Relaxed structures from a DFT study of these cases:
- bulk wurtzite Al0.67Sc0.33N; ordered alloy with zigzag chains of the rarer cation, stress-free
- bulk fcc Pt; stress-free
- bulk fcc Al; stress-free
- a shorted capacitor of wurtzite Al0.67Sc0.33N (0001) on Pt(111) and under Al(111); 8 cation planes thick, ordered alloy with zigzag chains of the rarer cation, fcc Pt and fcc Al strained to fit the film, abrupt single-domain model

They can include metastable forms, forms that only their symmetry keeps from distorting, and reference structures, such as a clean host or a free molecule. Many lattices were held, and may come from another functional. Learned potentials proposed many of the starting structures, and made any amorphous part.

A periodic stack of film and electrode (36 Al, 24 N, 20 Pt and 8 Sc atoms), relaxed in r2SCAN+rVV10 with its third lattice vector free:
88
Lattice="5.6364 0 0 -2.8182 4.9051 0 -2.3801 0.72 42.927" pbc="T T T"
Al 2.818 1.651 0.013
Al -0.001 3.214 0.016
N 2.894 1.763 1.9
N 0.076 3.1 1.901
N 2.661 4.885 2.031
Sc -0.896 4.884 2.355
Al -0.96 1.649 2.46
Al 1.859 3.215 2.46
N -1.035 1.753 4.351
N 1.784 3.108 4.351
N -0.809 4.883 4.55
Sc -2.895 4.883 4.839
Al 2.821 1.66 4.926
Al 0.003 3.202 4.925
N 2.898 1.761 6.815
N 0.08 3.101 6.815
N -2.972 4.884 7.027
Sc -0.881 4.883 7.294
Al -0.962 1.662 7.399
Al 1.856 3.201 7.398
N -1.04 1.761 9.284
N 1.778 3.102 9.283
N -0.808 4.883 9.497
Sc -2.901 4.883 9.766
Al 2.82 1.665 9.866
Al 0.003 3.198 9.867
N 2.9 1.769 11.748
N 0.083 3.092 11.749
N -2.979 4.882 11.984
Sc -0.87 4.883 12.209
Al -0.969 1.67 12.346
Al 1.85 3.19 12.351
N -1.051 1.781 14.232
N 1.768 3.078 14.242
N -0.783 4.882 14.389
Sc -2.881 4.886 14.621
Al 2.817 1.642 14.823
Al -0.008 3.213 14.821
N 2.88 1.745 16.733
N 0.053 3.104 16.73
N -2.993 4.885 16.751
Al 1.861 3.243 17.221
Al -0.957 1.612 17.255
Sc -0.955 4.878 17.279
Al 3.238 0.732 19.992
Al 0.411 0.784 19.961
Al -1.037 3.209 19.964
Al 1.815 3.209 19.995
Al -2.387 2.392 22.291
Al 0.419 2.394 22.288
Al -3.792 4.846 22.298
Al -0.985 4.845 22.319
Al -0.992 1.565 24.647
Al 1.828 1.57 24.642
Al 0.425 4.016 24.641
Al -2.399 4.012 24.65
Al 0.417 0.739 26.98
Al 3.234 0.738 26.978
Al -0.997 3.186 26.982
Al 1.821 3.192 26.986
Al -2.41 2.375 29.265
Al 0.405 2.377 29.267
Al -3.821 4.831 29.265
Al -1.003 4.831 29.264
Pt -1.007 1.555 31.199
Pt 1.81 1.553 31.198
Pt -2.418 4.005 31.194
Pt 0.401 4.011 31.199
Pt 0.423 0.755 33.545
Pt 3.247 0.759 33.546
Pt -0.979 3.212 33.546
Pt 1.84 3.206 33.542
Pt -2.406 2.39 35.804
Pt 0.414 2.379 35.788
Pt -3.812 4.837 35.801
Pt -0.997 4.828 35.79
Pt 1.753 1.529 37.999
Pt -0.984 1.611 38.03
Pt 0.449 3.955 38.003
Pt -2.414 4.017 38.079
Pt 3.205 0.712 40.032
Pt 0.221 0.68 40.447
Pt 1.897 3.029 40.352
Pt -0.916 3.286 40.355
N 2.181 2.547 42.374
N -0.636 3.76 42.376
N -3.109 5.606 42.587
Sc 0.379 5.605 42.688

A periodic stack of film and electrode (36 Al, 24 N, 20 Pt and 8 Sc atoms), relaxed in r2SCAN+rVV10 with its third lattice vector free:
88
Lattice="5.6364 0 0 -2.8182 4.9051 0 1.6179 2.5848 42.9996" pbc="T T T"
N 2.88 1.776 1.809
N 0.062 3.114 1.816
N 2.644 4.898 1.857
Sc -0.923 4.898 2.318
Al 4.669 1.65 2.398
Al 1.852 3.239 2.398
N 4.603 1.755 4.276
N 1.786 3.134 4.276
N -0.823 4.897 4.456
Al 2.816 1.673 4.889
Al -0.002 3.216 4.888
Sc 2.74 4.897 4.871
N 2.895 1.772 6.769
N 0.077 3.115 6.768
N 2.665 4.896 6.992
Sc -0.876 4.896 7.34
Al 4.67 1.679 7.404
Al 1.852 3.208 7.405
N 4.592 1.778 9.275
N 1.773 3.11 9.275
N -0.805 4.897 9.473
Sc 2.734 4.897 9.821
Al 2.818 1.677 9.906
Al 0 3.211 9.907
N 2.896 1.78 11.776
N 0.079 3.11 11.776
N 2.654 4.897 11.956
Sc -0.885 4.898 12.307
Al 4.671 1.674 12.404
Al 1.853 3.216 12.406
N 4.597 1.775 14.277
N 1.78 3.115 14.281
N -0.8 4.897 14.425
Sc 2.755 4.9 14.809
Al 2.816 1.662 14.897
Al -0.004 3.227 14.896
N 2.882 1.756 16.777
N 0.065 3.127 16.775
N 2.648 4.9 16.931
Al 4.667 1.665 17.414
Al 1.854 3.225 17.395
Sc -0.898 4.891 17.445
Pt 1.64 2.589 19.816
Pt 4.447 2.564 19.788
Pt 3.038 5.04 19.812
Pt 0.242 5.031 19.882
Pt 5.863 1.745 22.109
Pt 3.053 1.758 22.128
Pt 1.653 4.194 22.137
Pt 4.451 4.206 22.106
Pt 0.23 3.377 24.335
Pt 3.059 3.383 24.357
Pt -1.176 5.842 24.358
Pt 1.642 5.827 24.365
Pt 1.645 2.568 26.593
Pt 4.466 2.566 26.587
Pt 0.234 5.014 26.586
Pt 3.059 5.016 26.591
Pt 3.06 1.765 28.937
Pt 5.876 1.758 28.932
Pt 1.653 4.208 28.931
Pt 4.477 4.219 28.937
Al 3.056 3.391 30.868
Al 5.878 3.39 30.867
Al 1.647 5.843 30.857
Al 4.464 5.849 30.869
Al 4.451 2.555 33.119
Al 0.232 5.024 33.123
Al 3.04 5.032 33.124
Al 1.632 2.576 33.171
Al 4.443 4.197 35.381
Al 1.621 4.23 35.496
Al 0.23 6.643 35.484
Al 3.018 6.639 35.491
Al 3.092 3.391 37.718
Al 5.82 3.431 37.733
Al 4.419 5.773 37.745
Al 1.614 5.839 38.119
Al 1.631 2.565 39.706
Al 0.259 4.721 40.396
Al 3.181 5.227 40.402
Al 4.077 2.613 40.55
N 0.534 4.44 42.27
N 3.342 5.629 42.268
N 3.725 2.573 42.48
Sc 7.186 2.577 42.667
Al 4.433 4.261 42.953
Al 1.615 5.799 42.961
